Relaxed surfaces of BaO2 (I4/mmm)

Miller indices refer to the conventional cell with roughly a = 3.8 Å, c = 6.8 Å. A slab's termination, or an adsorbate's site, needn't be the most stable one. Unless it was free, the lattice is the bulk crystal's, which may come from another functional.

A (110) slab (3 Ba and 6 O atoms), relaxed in r2SCAN:
9
Lattice="4.3606 0 0 -1.0314 4.2368 0 0 0 21.1883" pbc="T T F"
O 2.248 1.66 7.947
O 1.081 2.577 7.947
Ba 0 0 7.958
O 3.779 0.457 10.594
Ba 1.665 2.118 10.594
O -0.449 3.78 10.594
Ba 0 0 13.23
O 2.248 1.66 13.241
O 1.081 2.577 13.241

A (110) slab with F added as an adsorbate (6 Ba, 1 F and 12 O atoms, net moment 1 μB), relaxed in r2SCAN with the first 12 atoms held:
19
Lattice="3.3291 4.2368 0 -5.392 4.2368 0 0 0 21.1883" pbc="T T F"
Ba 0 0 6.708
O -2.113 1.66 6.697
O -3.279 2.577 6.697
O 1.081 2.577 6.697
Ba -1.031 4.237 6.708
O -3.144 5.897 6.697
O -0.582 0.457 9.344
Ba -2.696 2.118 9.344
Ba 1.665 2.118 9.344
O -4.81 3.78 9.344
O -0.449 3.78 9.344
O -1.613 4.694 9.344
O 1.299 2.68 11.875
O 1.013 5.78 11.867
O -3.083 5.963 12.126
O 0.007 6.74 12.126
Ba -0.01 0.186 12.334
Ba -1.011 4.044 12.333
F -0.506 2.114 13.871

A (110) slab (6 Ba and 12 O atoms), relaxed in r2SCAN with the first 12 atoms held:
18
Lattice="3.3291 4.2368 0 -5.392 4.2368 0 0 0 21.1883" pbc="T T F"
Ba 0 0 6.708
O -2.113 1.66 6.697
O -3.279 2.577 6.697
O 1.081 2.577 6.697
Ba -1.031 4.237 6.708
O -3.144 5.897 6.697
O -0.582 0.457 9.344
Ba -2.696 2.118 9.344
Ba 1.665 2.118 9.344
O -4.81 3.78 9.344
O -0.449 3.78 9.344
O -1.613 4.694 9.344
Ba 0.001 0.001 11.981
O -2.109 1.663 11.992
O -3.275 2.581 11.995
O 1.078 2.575 11.991
Ba -1.033 4.236 11.982
O -3.148 5.893 11.996

A (110) slab (6 Ba and 12 O atoms), relaxed in HSE06+D4 with the first 12 atoms held:
18
Lattice="3.3291 4.2368 0 -5.392 4.2368 0 0 0 21.1883" pbc="T T F"
Ba 0 0 6.708
O -2.113 1.66 6.697
O -3.279 2.577 6.697
O 1.081 2.577 6.697
Ba -1.031 4.237 6.708
O -3.144 5.897 6.697
O -0.582 0.457 9.344
Ba -2.696 2.118 9.344
Ba 1.665 2.118 9.344
O -4.81 3.78 9.344
O -0.449 3.78 9.344
O -1.613 4.694 9.344
Ba 0 0 11.95
Ba -1.031 4.237 11.95
O -2.121 1.667 11.96
O -3.271 2.57 11.96
O 1.09 2.57 11.96
O -3.153 5.904 11.96

A (110) slab with F added as an adsorbate (6 Ba, 1 F and 12 O atoms, net moment 1 μB), relaxed in HSE06+D4 with the first 12 atoms held:
19
Lattice="3.3291 4.2368 0 -5.392 4.2368 0 0 0 21.1883" pbc="T T F"
Ba 0 0 6.708
O -2.113 1.66 6.697
O -3.279 2.577 6.697
O 1.081 2.577 6.697
Ba -1.031 4.237 6.708
O -3.144 5.897 6.697
O -0.582 0.457 9.344
Ba -2.696 2.118 9.344
Ba 1.665 2.118 9.344
O -4.81 3.78 9.344
O -0.449 3.78 9.344
O -1.613 4.694 9.344
O -0.099 6.648 11.816
O 1.326 2.594 11.904
O 1.131 5.87 11.97
Ba -1.102 4.183 12.133
Ba -5.227 4.259 12.257
O 1.229 3.037 13.131
F -3.086 4.814 13.412
